Relaxed structures from a DFT study of Sb on Cu's site at the coherent twin boundary on (111) in Cu (Fm-3m)

They can include metastable forms and reference structures, such as a clean host or a free molecule. Learned potentials proposed many of the starting structures, and made any amorphous part.

A guest at one site (Cu191Sb), relaxed in r2SCAN:
192
Lattice="7.5852 -4.3793 0 0 8.7586 0 0 0 33.0426" pbc="T T T"
Cu 5.057 -2.92 2.035
Cu 1.266 -0.732 2.022
Cu 3.791 -0.732 2.022
Cu 6.315 -0.726 2.031
Cu -0.001 1.463 2.022
Cu 2.528 1.46 2.011
Cu 5.057 1.463 2.022
Cu 1.261 3.649 2.022
Cu 3.795 3.649 2.022
Cu 6.327 3.653 2.031
Cu 0 5.839 2.035
Cu 2.528 5.832 2.031
Cu 6.326 -3.642 4.095
Cu 5.048 -1.459 4.095
Cu 7.57 -1.451 4.078
Cu 1.263 0.729 4.07
Cu 3.794 0.729 4.07
Cu 6.316 0.737 4.095
Cu 2.528 2.921 4.07
Cu 5.072 2.928 4.078
Cu 1.261 5.101 4.095
Cu 3.796 5.101 4.095
Cu 0.009 7.3 4.095
Cu 2.528 7.281 4.078
Cu 2.528 -0.047 6.093
Cu 1.224 2.213 6.093
Cu 3.833 2.213 6.093
Cu 6.307 -2.181 6.16
Cu 5.06 -0.002 6.157
Cu 7.571 0.008 6.16
Cu 6.335 2.198 6.16
Cu 2.528 4.383 6.157
Cu 5.071 4.387 6.16
Cu 7.582 4.377 6.157
Cu 1.265 6.553 6.16
Cu 3.792 6.553 6.16
Cu 5.057 -2.92 8.255
Cu 7.507 -2.912 8.255
Cu 3.825 -0.801 8.255
Cu 6.316 -0.727 8.255
Sb 2.528 1.46 8.255
Cu 5.135 1.467 8.255
Cu 1.219 3.713 8.255
Cu 3.838 3.713 8.255
Cu 6.326 3.652 8.255
Cu 0 5.839 8.255
Cu 2.528 5.833 8.255
Cu 1.231 7.958 8.255
Cu 6.307 -2.181 10.35
Cu 2.528 -0.047 10.417
Cu 5.06 -0.002 10.353
Cu 7.571 0.008 10.35
Cu 1.224 2.213 10.417
Cu 3.833 2.213 10.417
Cu 6.335 2.198 10.35
Cu 2.528 4.383 10.353
Cu 5.071 4.387 10.35
Cu 7.582 4.377 10.353
Cu 1.265 6.553 10.35
Cu 3.792 6.553 10.35
Cu 6.326 -3.642 12.415
Cu 5.048 -1.459 12.415
Cu 7.57 -1.451 12.432
Cu 1.263 0.729 12.44
Cu 3.794 0.729 12.44
Cu 6.316 0.737 12.415
Cu 2.528 2.921 12.44
Cu 5.072 2.928 12.432
Cu 1.261 5.101 12.415
Cu 3.796 5.101 12.415
Cu 0.009 7.3 12.415
Cu 2.528 7.281 12.432
Cu 5.057 -2.92 14.475
Cu 1.266 -0.732 14.488
Cu 3.791 -0.732 14.488
Cu 6.315 -0.726 14.479
Cu -0.001 1.463 14.488
Cu 2.528 1.46 14.499
Cu 5.057 1.463 14.488
Cu 1.261 3.649 14.488
Cu 3.795 3.649 14.488
Cu 6.327 3.653 14.479
Cu 0 5.839 14.475
Cu 2.528 5.832 14.479
Cu 6.319 -2.188 16.539
Cu 0.001 0.001 16.543
Cu 2.528 -0.002 16.548
Cu 5.056 0.001 16.543
Cu 7.582 0.001 16.539
Cu 1.263 2.19 16.548
Cu 3.794 2.19 16.548
Cu 6.323 2.191 16.539
Cu 2.528 4.378 16.543
Cu 5.059 4.38 16.539
Cu 1.265 6.566 16.539
Cu 3.792 6.566 16.539
Cu 6.321 -3.648 18.599
Cu 5.056 -1.46 18.599
Cu 7.583 -1.459 18.599
Cu 1.264 0.73 18.602
Cu 3.793 0.73 18.602
Cu 6.321 0.731 18.599
Cu 2.528 2.92 18.602
Cu 5.059 2.921 18.599
Cu 1.263 5.108 18.599
Cu 3.793 5.108 18.599
Cu 0.001 7.298 18.599
Cu 2.528 7.296 18.599
Cu 5.057 -2.92 20.658
Cu 1.264 -0.73 20.657
Cu 3.792 -0.73 20.657
Cu 6.32 -0.73 20.657
Cu 0 1.46 20.657
Cu 2.528 1.46 20.657
Cu 5.057 1.46 20.657
Cu 1.264 3.649 20.657
Cu 3.793 3.649 20.657
Cu 6.322 3.65 20.657
Cu 0 5.839 20.658
Cu 2.528 5.838 20.657
Cu 3.792 -2.189 22.714
Cu 6.321 -2.189 22.714
Cu 0 0 22.714
Cu 2.528 0 22.713
Cu 5.057 0 22.714
Cu 1.264 2.19 22.713
Cu 3.792 2.19 22.713
Cu 6.321 2.19 22.714
Cu 0 4.379 22.714
Cu 2.528 4.38 22.714
Cu 5.057 4.379 22.714
Cu 1.265 6.569 22.714
Cu 6.321 -3.65 24.776
Cu 2.528 -1.459 24.776
Cu 5.057 -1.46 24.776
Cu 1.264 0.73 24.776
Cu 3.793 0.73 24.776
Cu 6.321 0.729 24.776
Cu 0.001 2.919 24.776
Cu 2.528 2.92 24.776
Cu 5.056 2.919 24.776
Cu 1.264 5.11 24.776
Cu 3.792 5.11 24.776
Cu -0.001 7.299 24.776
Cu 3.792 -2.189 26.838
Cu 6.321 -2.189 26.838
Cu 0 0 26.839
Cu 2.528 0 26.839
Cu 5.057 0 26.839
Cu 1.264 2.19 26.839
Cu 3.792 2.19 26.839
Cu 6.321 2.19 26.838
Cu 0 4.379 26.838
Cu 2.528 4.38 26.839
Cu 5.057 4.379 26.838
Cu 1.265 6.569 26.838
Cu 5.057 -2.92 28.895
Cu 1.264 -0.73 28.895
Cu 3.792 -0.73 28.895
Cu 6.32 -0.73 28.896
Cu 0 1.46 28.895
Cu 2.528 1.46 28.896
Cu 5.057 1.46 28.895
Cu 1.264 3.649 28.895
Cu 3.793 3.649 28.895
Cu 6.322 3.65 28.896
Cu 0 5.839 28.895
Cu 2.528 5.838 28.896
Cu 6.321 -3.648 30.954
Cu 5.056 -1.46 30.954
Cu 7.583 -1.459 30.953
Cu 1.264 0.73 30.951
Cu 3.793 0.73 30.951
Cu 6.321 0.731 30.954
Cu 2.528 2.92 30.951
Cu 5.059 2.921 30.953
Cu 1.263 5.108 30.954
Cu 3.793 5.108 30.954
Cu 0.001 7.298 30.954
Cu 2.528 7.296 30.953
Cu 6.319 -2.188 33.014
Cu 0.001 0.001 33.01
Cu 2.528 -0.002 33.005
Cu 5.056 0.001 33.01
Cu 7.582 0.001 33.014
Cu 1.263 2.19 33.005
Cu 3.794 2.19 33.005
Cu 6.323 2.191 33.014
Cu 2.528 4.378 33.01
Cu 5.059 4.38 33.014
Cu 1.265 6.566 33.014
Cu 3.792 6.566 33.014

A guest at one site (Cu191Sb), relaxed in r2SCAN:
192
Lattice="7.5852 -4.3793 0 0 8.7586 0 0 0 33.0426" pbc="T T T"
Cu 5.041 -2.911 2.013
Cu 1.265 -0.731 2.004
Cu 3.788 -0.723 2.031
Cu 6.317 -0.737 2.031
Cu 0 1.461 2.004
Cu 2.544 1.469 2.013
Cu 5.065 1.46 2.031
Cu 1.268 3.642 2.031
Cu 6.32 3.649 2.004
Cu 3.797 3.657 2.031
Cu 0 5.821 2.013
Cu 2.52 5.839 2.031
Cu 6.28 -3.626 4.028
Cu 1.305 0.753 4.028
Cu 0 7.252 4.028
Cu 2.533 -1.462 4.091
Cu 5.044 -1.452 4.099
Cu 3.805 0.738 4.099
Cu 6.321 0.715 4.099
Cu 0 2.925 4.091
Cu 2.542 2.927 4.099
Cu 5.052 2.917 4.091
Cu 1.264 5.094 4.099
Cu 3.78 5.117 4.099
Cu 3.791 -2.189 6.188
Cu 6.281 -2.123 6.187
Sb 0 0 6.19
Cu 2.606 0.001 6.187
Cu 5.057 0 6.187
Cu 6.283 2.122 6.187
Cu 3.794 2.19 6.188
Cu 1.304 2.256 6.187
Cu 0 4.378 6.188
Cu 2.528 4.379 6.187
Cu 4.979 4.381 6.187
Cu 1.302 6.501 6.187
Cu 5.05 -2.915 8.291
Cu 1.305 -0.753 8.349
Cu 3.804 -0.735 8.282
Cu 6.319 -0.717 8.282
Cu 0 1.507 8.349
Cu 2.535 1.464 8.291
Cu 5.046 1.452 8.282
Cu 3.781 3.644 8.282
Cu 6.28 3.626 8.349
Cu 1.266 3.662 8.282
Cu 0 5.831 8.291
Cu 2.539 5.831 8.282
Cu 3.784 -2.185 10.358
Cu 6.311 -2.186 10.365
Cu 0 0 10.375
Cu 2.536 0.007 10.365
Cu 5.057 0 10.357
Cu 1.274 2.193 10.365
Cu 3.801 2.194 10.358
Cu 6.323 2.179 10.365
Cu 0 4.37 10.358
Cu 2.528 4.379 10.357
Cu 5.049 4.386 10.365
Cu 1.262 6.558 10.365
Cu 6.32 -3.649 12.425
Cu 2.525 -1.458 12.42
Cu 5.054 -1.459 12.418
Cu 1.266 0.731 12.425
Cu 3.795 0.732 12.418
Cu 6.322 0.727 12.418
Cu 0 2.916 12.42
Cu 2.532 2.92 12.418
Cu 5.06 2.921 12.42
Cu 1.263 5.106 12.418
Cu 3.79 5.112 12.418
Cu 0 7.297 12.425
Cu 5.055 -2.919 14.478
Cu 1.264 -0.73 14.481
Cu 3.792 -0.729 14.475
Cu 6.321 -0.731 14.475
Cu 0 1.459 14.481
Cu 2.53 1.461 14.478
Cu 5.057 1.46 14.475
Cu 1.264 3.649 14.475
Cu 3.793 3.65 14.475
Cu 6.321 3.65 14.481
Cu 0 5.838 14.478
Cu 2.528 5.839 14.475
Cu 3.792 -2.189 16.535
Cu 6.321 -2.189 16.535
Cu 0 0 16.538
Cu 2.529 0 16.535
Cu 5.057 0 16.534
Cu 1.265 2.19 16.535
Cu 3.793 2.19 16.535
Cu 6.321 2.189 16.535
Cu 0 4.379 16.535
Cu 2.528 4.379 16.534
Cu 5.056 4.379 16.535
Cu 1.265 6.568 16.535
Cu 6.32 -3.649 18.592
Cu 2.529 -1.46 18.593
Cu 5.056 -1.46 18.593
Cu 1.265 0.73 18.592
Cu 3.793 0.73 18.593
Cu 6.321 0.729 18.593
Cu 0 2.92 18.593
Cu 2.529 2.92 18.593
Cu 5.056 2.919 18.593
Cu 1.264 5.109 18.593
Cu 3.792 5.11 18.593
Cu 0 7.298 18.592
Cu 1.264 -0.73 20.65
Cu 0 1.459 20.65
Cu 6.321 3.65 20.65
Cu 5.056 -2.919 20.65
Cu 3.793 -0.73 20.651
Cu 6.321 -0.73 20.651
Cu 2.529 1.46 20.65
Cu 5.057 1.46 20.651
Cu 1.264 3.65 20.651
Cu 3.793 3.649 20.651
Cu 0 5.839 20.65
Cu 2.529 5.839 20.651
Cu 3.793 -2.19 22.707
Cu 6.321 -2.19 22.707
Cu 0 0 22.707
Cu 2.528 0 22.707
Cu 5.057 0 22.708
Cu 1.264 2.189 22.707
Cu 3.793 2.19 22.707
Cu 6.321 2.19 22.707
Cu 0 4.379 22.707
Cu 2.528 4.379 22.708
Cu 5.057 4.379 22.707
Cu 1.264 6.569 22.707
Cu 6.321 -3.649 24.77
Cu 2.529 -1.46 24.77
Cu 5.057 -1.46 24.769
Cu 1.264 0.73 24.77
Cu 3.792 0.73 24.769
Cu 6.321 0.73 24.769
Cu 0 2.92 24.77
Cu 2.529 2.919 24.769
Cu 5.056 2.919 24.77
Cu 1.264 5.109 24.769
Cu 3.793 5.11 24.769
Cu 0 7.299 24.77
Cu 3.792 -2.189 26.833
Cu 6.32 -2.19 26.832
Cu 0 0 26.832
Cu 2.529 0 26.832
Cu 5.057 0 26.831
Cu 1.265 2.19 26.832
Cu 3.793 2.19 26.833
Cu 6.321 2.189 26.832
Cu 0 4.379 26.833
Cu 2.528 4.379 26.831
Cu 5.057 4.38 26.832
Cu 1.264 6.569 26.832
Cu 5.055 -2.918 28.889
Cu 1.264 -0.73 28.886
Cu 3.792 -0.729 28.889
Cu 6.32 -0.731 28.889
Cu 0 1.46 28.886
Cu 2.53 1.461 28.889
Cu 5.058 1.459 28.889
Cu 1.265 3.649 28.889
Cu 6.321 3.649 28.886
Cu 3.793 3.651 28.889
Cu 0 5.837 28.889
Cu 2.527 5.839 28.889
Cu 6.319 -3.649 30.941
Cu 2.527 -1.459 30.945
Cu 5.054 -1.459 30.95
Cu 1.266 0.731 30.941
Cu 3.795 0.732 30.95
Cu 6.322 0.727 30.95
Cu 0 2.918 30.945
Cu 2.531 2.921 30.95
Cu 5.058 2.92 30.945
Cu 1.264 5.106 30.95
Cu 3.79 5.111 30.95
Cu 0 7.297 30.941
Cu 3.785 -2.185 33.01
Cu 6.318 -2.19 33
Cu 0 0 32.989
Cu 2.529 0.003 33
Cu 5.057 0 33.012
Cu 1.267 2.189 33
Cu 3.8 2.194 33.01
Cu 6.323 2.187 33
Cu 0 4.371 33.01
Cu 2.528 4.379 33.012
Cu 5.056 4.382 33
Cu 1.262 6.567 33

A guest at one site (Cu191Sb), relaxed in r2SCAN:
192
Lattice="7.5852 -4.3793 0 0 8.7586 0 0 0 33.0426" pbc="T T T"
Cu 5.044 -2.912 2.034
Cu 7.544 -2.896 1.961
Cu 3.797 -0.733 2.026
Cu 6.308 -0.722 2.034
Cu 2.57 1.484 1.961
Cu 5.07 1.467 2.034
Cu 6.316 3.647 2.026
Cu 1.264 3.655 2.026
Cu 3.806 3.657 2.034
Cu 0 5.824 2.034
Cu 2.528 5.824 2.034
Cu 1.264 7.981 1.961
Cu 5.056 -1.459 4.124
Cu 7.546 -1.393 4.123
Sb 1.264 0.73 4.122
Cu 3.871 0.731 4.123
Cu 6.321 0.73 4.124
Cu 5.058 2.92 4.124
Cu 7.547 2.852 4.123
Cu 2.568 2.987 4.123
Cu 1.264 5.108 4.124
Cu 3.793 5.109 4.124
Cu 6.243 5.11 4.123
Cu 2.567 7.231 4.123
Cu 3.805 -2.197 6.213
Cu 6.315 -2.186 6.22
Cu 5.069 -0.007 6.213
Cu 3.798 2.193 6.22
Cu 6.309 2.182 6.213
Cu -0.001 4.393 6.213
Cu 2.529 4.393 6.213
Cu 5.044 4.373 6.213
Cu 1.264 6.562 6.22
Cu 2.57 -0.024 6.281
Cu 1.264 2.238 6.281
Cu 7.544 4.355 6.281
Cu 7.584 -2.919 8.307
Cu 3.806 -0.738 8.302
Cu 6.328 -0.729 8.285
Cu 2.53 1.461 8.307
Cu 5.054 1.454 8.285
Cu 7.581 1.465 8.285
Cu 6.307 3.642 8.302
Cu 1.264 3.665 8.302
Cu 3.786 3.65 8.285
Cu 2.532 5.844 8.285
Cu 5.059 5.833 8.285
Cu 1.264 8.027 8.307
Cu 6.318 -2.188 10.356
Cu 2.53 -0.001 10.363
Cu 5.058 0.001 10.356
Cu 7.584 0.001 10.356
Cu 1.264 2.192 10.363
Cu 3.795 2.191 10.356
Cu 6.321 2.188 10.356
Cu 2.53 4.38 10.356
Cu 5.055 4.38 10.356
Cu 7.583 4.378 10.363
Cu 1.264 6.566 10.356
Cu 3.793 6.567 10.356
Cu 6.32 -3.648 12.415
Cu 5.056 -1.459 12.414
Cu 7.584 -1.46 12.415
Cu 1.264 0.73 12.416
Cu 3.793 0.731 12.415
Cu 6.321 0.73 12.413
Cu 2.53 2.92 12.415
Cu 5.058 2.92 12.414
Cu 1.264 5.108 12.414
Cu 3.793 5.109 12.413
Cu 0 7.298 12.415
Cu 2.528 7.298 12.415
Cu 5.056 -2.919 14.472
Cu 1.264 -0.73 14.472
Cu 3.793 -0.73 14.472
Cu 6.32 -0.73 14.472
Cu 0 1.46 14.472
Cu 2.529 1.46 14.472
Cu 5.057 1.46 14.472
Cu 1.264 3.649 14.472
Cu 3.793 3.65 14.472
Cu 6.321 3.649 14.472
Cu 0 5.838 14.472
Cu 2.528 5.838 14.472
Cu 3.793 -2.19 16.53
Cu 6.321 -2.19 16.529
Cu 0 0 16.529
Cu 2.528 0 16.529
Cu 5.057 0 16.53
Cu 1.264 2.19 16.529
Cu 3.793 2.19 16.529
Cu 6.321 2.19 16.53
Cu 0 4.38 16.53
Cu 2.528 4.38 16.53
Cu 5.057 4.379 16.53
Cu 1.264 6.569 16.529
Cu 6.321 -3.649 18.586
Cu 2.528 -1.46 18.586
Cu 5.057 -1.46 18.587
Cu 1.264 0.73 18.586
Cu 3.793 0.73 18.586
Cu 6.321 0.73 18.587
Cu 0 2.92 18.586
Cu 2.529 2.92 18.586
Cu 5.056 2.919 18.587
Cu 1.264 5.11 18.587
Cu 3.793 5.109 18.587
Cu 0 7.299 18.586
Cu 5.057 -2.919 20.644
Cu 1.264 -0.73 20.644
Cu 3.793 -0.73 20.644
Cu 6.321 -0.73 20.644
Cu 0 1.46 20.644
Cu 2.529 1.46 20.644
Cu 5.057 1.46 20.644
Cu 1.264 3.65 20.644
Cu 3.793 3.649 20.644
Cu 6.321 3.649 20.644
Cu 0 5.839 20.644
Cu 2.528 5.839 20.644
Cu 3.793 -2.189 22.7
Cu 6.32 -2.189 22.701
Cu 0 0 22.701
Cu 2.528 0 22.701
Cu 5.057 0 22.7
Cu 1.264 2.19 22.701
Cu 3.793 2.19 22.701
Cu 6.321 2.19 22.7
Cu 0 4.379 22.7
Cu 2.528 4.379 22.7
Cu 5.057 4.379 22.7
Cu 1.264 6.568 22.701
Cu 6.321 -3.649 24.763
Cu 2.528 -1.46 24.763
Cu 5.056 -1.459 24.763
Cu 1.264 0.73 24.762
Cu 3.793 0.731 24.763
Cu 6.321 0.73 24.762
Cu -0.001 2.919 24.763
Cu 2.529 2.919 24.763
Cu 5.058 2.92 24.763
Cu 1.264 5.108 24.763
Cu 3.793 5.109 24.762
Cu 0 7.298 24.763
Cu 6.319 -2.188 26.825
Cu 0 0 26.822
Cu 2.528 0 26.822
Cu 5.057 0.001 26.826
Cu 7.584 -0.001 26.826
Cu 1.264 2.19 26.822
Cu 3.795 2.191 26.825
Cu 6.322 2.189 26.826
Cu 2.529 4.379 26.826
Cu 5.057 4.38 26.826
Cu 1.264 6.567 26.825
Cu 3.791 6.569 26.826
Cu 5.054 -2.917 28.885
Cu 7.584 -2.919 28.876
Cu 3.791 -0.729 28.88
Cu 6.318 -0.729 28.885
Cu 2.53 1.461 28.876
Cu 5.059 1.462 28.885
Cu 1.264 3.648 28.88
Cu 3.796 3.651 28.885
Cu 6.323 3.65 28.88
Cu 0.001 5.836 28.885
Cu 2.528 5.836 28.885
Cu 1.264 8.027 28.876
Cu 6.32 -3.646 30.935
Cu 5.049 -1.455 30.945
Cu 7.582 -1.46 30.935
Cu 1.264 0.73 30.924
Cu 3.794 0.733 30.935
Cu 6.321 0.73 30.948
Cu 2.531 2.919 30.935
Cu 5.064 2.924 30.945
Cu 1.264 5.101 30.945
Cu 3.793 5.109 30.948
Cu 0.002 7.296 30.935
Cu 2.526 7.296 30.935
Cu 6.305 -2.181 32.99
Cu 2.53 -0.001 32.981
Cu 5.052 0.007 33.009
Cu 7.581 -0.008 33.009
Cu 1.264 2.191 32.981
Cu 3.808 2.199 32.99
Cu 6.33 2.19 33.009
Cu 2.533 4.372 33.009
Cu 5.061 4.387 33.009
Cu 7.584 4.379 32.981
Cu 1.264 6.551 32.99
Cu 3.784 6.569 33.009

A guest at one site (Cu191Sb), relaxed in r2SCAN:
192
Lattice="7.5852 -4.3793 0 0 8.7586 0 0 0 33.0426" pbc="T T T"
Cu 5.057 -2.92 2.059
Cu 7.507 -2.92 2.059
Cu 3.831 -0.797 2.059
Cu 6.321 -0.73 2.059
Sb 2.528 1.46 2.058
Cu 5.135 1.46 2.059
Cu 6.321 3.649 2.059
Cu 1.225 3.717 2.059
Cu 3.832 3.717 2.059
Cu 0 5.839 2.059
Cu 2.528 5.839 2.059
Cu 1.225 7.961 2.059
Cu 5.069 -1.467 4.148
Cu 6.334 0.723 4.148
Cu 7.573 2.912 4.148
Cu 1.264 5.124 4.148
Cu 3.793 5.124 4.148
Cu 6.308 5.102 4.148
Cu 7.58 -1.457 4.157
Cu 1.223 0.706 4.219
Cu 3.834 0.706 4.219
Cu 5.062 2.922 4.157
Cu 2.528 2.967 4.219
Cu 2.528 7.293 4.157
Cu 3.797 -2.183 6.215
Cu 6.325 -2.197 6.215
Cu 2.528 -0.002 6.241
Cu 5.072 -0.009 6.233
Cu 1.263 2.19 6.241
Cu 3.794 2.19 6.241
Cu 6.317 2.182 6.215
Cu 0.008 4.379 6.215
Cu 2.528 4.397 6.233
Cu 5.049 4.379 6.215
Cu 7.57 4.37 6.233
Cu 1.26 6.576 6.215
Cu 5.057 -2.92 8.282
Cu 7.584 -2.922 8.292
Cu 3.795 -0.729 8.292
Cu 6.327 -0.733 8.284
Cu 2.528 1.46 8.303
Cu 5.058 1.458 8.292
Cu 6.315 3.646 8.284
Cu 1.266 3.651 8.292
Cu 3.791 3.651 8.292
Cu 0 5.839 8.282
Cu 2.528 5.846 8.284
Cu 1.262 8.029 8.292
Cu 6.319 -2.189 10.349
Cu 7.584 0.001 10.349
Cu 6.322 2.19 10.349
Cu 5.058 4.38 10.349
Cu 1.264 6.567 10.349
Cu 3.793 6.567 10.349
Cu 2.528 -0.002 10.355
Cu 5.058 -0.001 10.351
Cu 1.263 2.191 10.355
Cu 3.794 2.191 10.355
Cu 2.528 4.381 10.351
Cu 7.584 4.378 10.351
Cu 6.321 -3.649 12.408
Cu 5.056 -1.46 12.408
Cu 7.584 -1.459 12.408
Cu 1.264 0.73 12.408
Cu 3.793 0.73 12.408
Cu 6.321 0.731 12.408
Cu 2.528 2.92 12.408
Cu 5.058 2.92 12.408
Cu 1.264 5.109 12.408
Cu 3.793 5.109 12.408
Cu 0.001 7.298 12.408
Cu 2.528 7.297 12.408
Cu 5.057 -2.92 14.467
Cu 1.264 -0.73 14.465
Cu 3.792 -0.73 14.465
Cu 6.321 -0.73 14.465
Cu 0 1.46 14.465
Cu 2.528 1.46 14.464
Cu 5.057 1.46 14.465
Cu 1.264 3.649 14.465
Cu 3.793 3.649 14.465
Cu 6.321 3.65 14.465
Cu 0 5.839 14.467
Cu 2.528 5.839 14.465
Cu 3.792 -2.189 16.523
Cu 6.321 -2.189 16.523
Cu 0 0 16.522
Cu 2.528 0 16.522
Cu 5.057 0 16.522
Cu 1.265 2.189 16.522
Cu 3.792 2.189 16.522
Cu 6.32 2.19 16.523
Cu 0 4.379 16.523
Cu 2.528 4.38 16.522
Cu 5.057 4.379 16.523
Cu 1.265 6.569 16.523
Cu 6.321 -3.65 18.58
Cu 2.528 -1.46 18.58
Cu 5.057 -1.46 18.58
Cu 1.264 0.73 18.58
Cu 3.793 0.73 18.58
Cu 6.321 0.729 18.58
Cu 0 2.919 18.58
Cu 2.528 2.92 18.58
Cu 5.057 2.919 18.58
Cu 1.265 5.11 18.58
Cu 3.792 5.11 18.58
Cu -0.001 7.299 18.58
Cu 5.057 -2.92 20.637
Cu 1.264 -0.73 20.637
Cu 3.793 -0.73 20.637
Cu 6.321 -0.73 20.637
Cu 0 1.46 20.637
Cu 2.528 1.46 20.638
Cu 5.057 1.46 20.637
Cu 1.264 3.65 20.637
Cu 3.793 3.65 20.637
Cu 6.321 3.649 20.637
Cu 0 5.839 20.637
Cu 2.528 5.839 20.637
Cu 3.792 -2.19 22.694
Cu 6.32 -2.189 22.694
Cu -0.001 0 22.694
Cu 2.528 -0.001 22.694
Cu 5.057 0 22.694
Cu 1.264 2.19 22.694
Cu 3.793 2.19 22.694
Cu 6.322 2.19 22.694
Cu -0.001 4.38 22.694
Cu 2.528 4.38 22.694
Cu 5.057 4.38 22.694
Cu 1.264 6.568 22.694
Cu 6.321 -3.648 24.757
Cu 5.055 -1.46 24.757
Cu 7.583 -1.458 24.756
Cu 1.264 0.73 24.754
Cu 3.792 0.73 24.754
Cu 6.321 0.731 24.757
Cu 2.528 2.919 24.754
Cu 5.059 2.921 24.756
Cu 1.263 5.108 24.757
Cu 3.794 5.108 24.757
Cu 0.001 7.298 24.757
Cu 2.528 7.296 24.756
Cu 6.318 -2.187 26.821
Cu 0.002 0.001 26.817
Cu 2.528 -0.002 26.813
Cu 5.055 0.001 26.817
Cu 7.582 0.001 26.821
Cu 1.263 2.191 26.813
Cu 3.794 2.191 26.813
Cu 6.323 2.192 26.821
Cu 2.528 4.377 26.817
Cu 5.06 4.38 26.821
Cu 1.265 6.566 26.821
Cu 3.792 6.566 26.821
Cu 5.057 -2.92 28.883
Cu 7.584 -2.917 28.871
Cu 3.791 -0.732 28.871
Cu 6.314 -0.726 28.88
Cu 2.528 1.46 28.86
Cu 5.058 1.463 28.871
Cu 1.261 3.649 28.871
Cu 3.796 3.649 28.871
Cu 6.328 3.654 28.88
Cu 0 5.839 28.883
Cu 2.528 5.831 28.88
Cu 1.266 8.026 28.871
Cu 6.325 -3.642 30.944
Cu 5.048 -1.46 30.944
Cu 7.569 -1.451 30.926
Cu 1.263 0.729 30.917
Cu 3.794 0.729 30.917
Cu 6.317 0.737 30.944
Cu 2.528 2.921 30.917
Cu 5.072 2.929 30.926
Cu 1.26 5.102 30.944
Cu 3.797 5.102 30.944
Cu 0.009 7.299 30.944
Cu 2.528 7.281 30.926
Cu 2.528 -0.048 32.94
Cu 1.223 2.213 32.94
Cu 3.834 2.213 32.94
Cu 6.308 -2.182 33.012
Cu 5.062 -0.003 33.003
Cu 7.572 0.007 33.012
Cu 6.334 2.197 33.012
Cu 2.528 4.385 33.003
Cu 5.069 4.387 33.012
Cu 7.58 4.377 33.003
Cu 1.264 6.554 33.012
Cu 3.793 6.554 33.012
